Relaxed surfaces of K2LiCrF6 (Fm-3m)

Miller indices refer to the conventional cell with roughly a = 8.0 Å. A slab's termination, or an adsorbate's site, needn't be the most stable one. Unless it was free, the lattice is the bulk crystal's, which may come from another functional.

A (111) slab (6 Cr, 36 F, 12 K and 6 Li atoms), relaxed in r2SCAN+U:
60
Lattice="5.6153 0 0 0 9.726 0 0 0 29.3146" pbc="T T F"
Li 0 3.24 8.355
F 2.808 0.106 8.946
F 1.458 2.431 8.869
F 4.157 2.431 8.869
K 0 9.542 8.908
F 0 4.88 8.965
K 2.808 5.034 9.015
F 1.333 7.217 9.023
F 4.282 7.217 9.023
Cr 2.808 1.633 10.001
Cr 0 6.465 10.092
F 1.443 0.879 11.119
F 4.172 0.879 11.119
F 2.808 3.214 11.116
K 2.808 8.127 11.108
F 1.356 5.656 11.212
F 4.259 5.656 11.212
F 0 8.033 11.204
K 0 3.234 11.348
Li 2.808 4.882 12.364
Li 0 9.703 12.354
K 2.808 1.622 13.488
K 0 6.482 13.511
F 2.808 6.546 13.533
F 1.454 8.905 13.52
F 4.161 8.905 13.52
F 0 1.668 13.574
F 1.358 4.006 13.581
F 4.258 4.006 13.581
Cr 2.808 8.118 14.62
Cr 0 3.229 14.696
F 1.45 7.341 15.734
F 4.165 7.341 15.734
F 2.808 9.679 15.742
F 1.353 2.442 15.795
F 4.262 2.442 15.795
F 0 4.8 15.782
K 2.808 4.864 15.804
K 0 9.725 15.826
Li 0 6.464 16.949
Li 2.808 1.643 16.959
K 2.808 8.112 17.967
F 2.808 3.314 18.112
F 1.451 5.69 18.103
F 4.164 5.69 18.103
F 1.365 0.742 18.196
F 4.251 0.742 18.196
K 0 3.22 18.207
F 0 8.133 18.2
Cr 2.808 4.882 19.223
Cr 0 9.714 19.314
F 1.475 4.13 20.292
F 4.141 4.13 20.292
K 0 6.312 20.3
F 0 1.515 20.37
K 2.808 1.805 20.406
F 2.808 6.468 20.35
F 1.349 8.916 20.447
F 4.266 8.916 20.447
Li 2.808 8.108 20.96

A (100) slab (4 Cr, 24 F, 8 K and 4 Li atoms), relaxed in r2SCAN+U:
40
Lattice="5.6153 0 0 0 5.6153 0 0 0 31.4424" pbc="T T F"
F 2.808 2.808 7.803
K 0 2.808 7.923
F 1.409 1.467 9.726
F 4.206 1.467 9.726
Cr 2.808 2.808 9.687
F 1.409 4.149 9.726
F 4.206 4.149 9.726
Li 0 0 9.979
F 2.808 2.808 11.63
K 2.808 0 11.665
F 0 0 11.833
K 0 2.808 11.753
F 1.355 1.354 13.734
F 4.26 1.354 13.734
Li 2.808 2.808 13.701
F 1.355 4.261 13.734
F 4.26 4.261 13.734
Cr 0 0 13.75
F 0 0 15.659
K 2.808 0 15.715
K 0 2.808 15.728
F 2.808 2.808 15.783
Li 0 0 17.742
F 1.453 1.453 17.709
F 4.163 1.453 17.709
Cr 2.808 2.808 17.692
F 1.453 4.162 17.709
F 4.163 4.162 17.709
F 2.808 2.808 19.61
K 2.808 0 19.689
F 0 0 19.812
K 0 2.808 19.776
Li 2.808 2.808 21.464
F 1.399 1.341 21.716
F 4.217 1.341 21.716
F 1.399 4.274 21.716
F 4.217 4.274 21.716
Cr 0 0 21.755
K 2.808 0 23.518
F 0 0 23.639

A (110) slab (4 Cr, 24 F, 8 K and 4 Li atoms), relaxed in r2SCAN+U:
40
Lattice="5.6153 0 0 0 7.9412 0 0 0 26.6935" pbc="T T F"
F 1.37 0 7.886
F 4.245 0 7.886
K 2.808 1.812 9.042
K 2.808 6.129 9.042
Cr 0 0 9.124
F 0 1.977 9.183
F 0 5.964 9.183
Li 0 3.971 9.483
F 1.358 0 10.544
F 4.258 0 10.544
F 1.493 3.971 10.509
F 4.122 3.971 10.509
Li 2.808 0 11.896
F 2.808 2.06 11.918
Cr 2.808 3.971 11.906
F 2.808 5.881 11.918
K 0 1.929 11.963
K 0 6.012 11.963
F 1.445 3.971 13.243
F 4.17 3.971 13.243
F 1.362 0 13.45
F 4.253 0 13.45
K 2.808 2.041 14.731
K 2.808 5.9 14.731
Cr 0 0 14.787
F 0 1.911 14.775
Li 0 3.971 14.796
F 0 6.031 14.775
F 1.45 3.971 16.149
F 4.165 3.971 16.149
F 1.314 0 16.185
F 4.301 0 16.185
Li 2.808 0 17.211
F 2.808 1.993 17.51
F 2.808 5.948 17.51
Cr 2.808 3.971 17.57
K 0 2.158 17.652
K 0 5.783 17.652
F 1.437 3.971 18.808
F 4.178 3.971 18.808
